Relaxed surfaces of BiSc4Se3 (Pmmm)

Miller indices refer to the conventional cell with roughly a = 4.0 Å, b = 5.6 Å, c = 8.0 Å. A slab's termination, or an adsorbate's site, needn't be the most stable one. Unless it was free, the lattice is the bulk crystal's, which may come from another functional.

A (010) slab (2 Bi, 8 Sc and 6 Se atoms), relaxed in RPBE with the first 8 atoms held:
16
Lattice="4.0011 0 0 0 8.0643 0 0 0 23.4577" pbc="T T F"
Sc 0 0 10.303
Se 2.001 2.043 10.303
Sc 0 4.032 10.303
Se 2.001 6.022 10.303
Bi 0 0 13.155
Sc 2.001 2.211 13.155
Se 0 4.032 13.155
Sc 2.001 5.853 13.155
Bi 0 0 7.02
Se 0 4.032 7.427
Sc 2.001 2.099 7.704
Sc 2.001 5.965 7.704
Sc 0 4.032 15.756
Sc 0 0 15.933
Se 2.001 2.04 16.152
Se 2.001 6.024 16.152

A (010) slab (2 Bi, 8 Sc and 6 Se atoms), relaxed in RPBE with the first 8 atoms held:
16
Lattice="4.0011 0 0 0 8.0643 0 0 0 23.4577" pbc="T T F"
Bi 0 0 5.77
Se 0 4.032 6.177
Sc 2.001 2.099 6.454
Sc 2.001 5.965 6.454
Sc 0 0 9.053
Se 2.001 2.043 9.053
Sc 0 4.032 9.053
Se 2.001 6.022 9.053
Se 0 4.032 11.771
Bi 0 0 11.888
Sc 2.001 2.221 11.924
Sc 2.001 5.843 11.924
Sc 0 4.032 14.398
Sc 0 0 14.657
Se 2.001 2.046 14.865
Se 2.001 6.019 14.865

A (010) slab (2 Bi, 8 Sc and 6 Se atoms), relaxed in RPBE with the first 8 atoms held:
16
Lattice="4.0011 0 0 0 8.0643 0 0 0 23.4577" pbc="T T F"
Se 2.001 2.04 6.056
Se 2.001 6.024 6.056
Sc 0 0 6.275
Sc 0 4.032 6.452
Bi 0 0 9.053
Sc 2.001 2.211 9.053
Se 0 4.032 9.053
Sc 2.001 5.853 9.053
Se 2.001 2.02 11.763
Sc 0 4.032 11.816
Se 2.001 6.044 11.763
Sc 0 0 12.075
Sc 2.001 2.078 14.38
Sc 2.001 5.987 14.38
Se 0 4.032 14.664
Bi 0 0 15.219

A (010) slab with N added as an adsorbate (4 Bi, 1 N, 16 Sc and 12 Se atoms), relaxed in RPBE with the first 16 atoms held:
33
Lattice="8.0022 0 0 0 8.0643 0 0 0 23.4577" pbc="T T F"
Se 2.001 2.04 6.056
Se 6.002 2.04 6.056
Se 2.001 6.024 6.056
Se 6.002 6.024 6.056
Sc 0 0 6.275
Sc 4.001 0 6.275
Sc 0 4.032 6.452
Sc 4.001 4.032 6.452
Bi 0 0 9.053
Bi 4.001 0 9.053
Sc 2.001 2.211 9.053
Sc 6.002 2.211 9.053
Se 0 4.032 9.053
Se 4.001 4.032 9.053
Sc 2.001 5.853 9.053
Sc 6.002 5.853 9.053
Se 6.002 2.314 11.705
Se 6.002 5.75 11.705
Se 2 1.916 11.815
Sc 0.174 4.032 11.835
Sc 3.827 4.032 11.835
Se 2 6.149 11.815
Sc 4.293 0 12.247
Sc 7.709 0 12.247
N 6.001 0 13.383
Sc 6.001 1.773 14.441
Sc 2 2.177 14.449
Sc 2 5.887 14.449
Sc 6.001 6.291 14.441
Se 4.034 4.032 14.645
Se 7.969 4.032 14.645
Bi 0.235 0 15.64
Bi 3.766 0 15.64

A (010) slab with N added as an adsorbate (4 Bi, 1 N, 16 Sc and 12 Se atoms), relaxed in RPBE with the first 16 atoms held:
33
Lattice="8.0022 0 0 0 8.0643 0 0 0 23.4577" pbc="T T F"
Bi 0 0 5.77
Bi 4.001 0 5.77
Se 0 4.032 6.177
Se 4.001 4.032 6.177
Sc 2.001 2.099 6.454
Sc 6.002 2.099 6.454
Sc 2.001 5.965 6.454
Sc 6.002 5.965 6.454
Sc 0 0 9.053
Sc 4.001 0 9.053
Se 2.001 2.043 9.053
Se 6.002 2.043 9.053
Sc 0 4.032 9.053
Sc 4.001 4.032 9.053
Se 2.001 6.022 9.053
Se 6.002 6.022 9.053
Se 3.989 4.032 11.709
Se 8.001 4.032 11.748
Sc 2.02 2.138 11.815
Sc 5.963 2.143 11.789
Sc 2.02 5.926 11.815
Sc 5.963 5.921 11.789
Bi 3.997 0 12.132
Bi 7.985 0 12.053
Sc 3.981 4.032 14.29
Sc 0.105 4.032 14.356
Se 6.021 2.303 14.619
Se 6.021 5.762 14.619
Se 2.087 2.226 14.795
Se 2.087 5.838 14.795
Sc 0.652 0 15.032
Sc 5.672 0 15.921
N 7.406 0 16.469
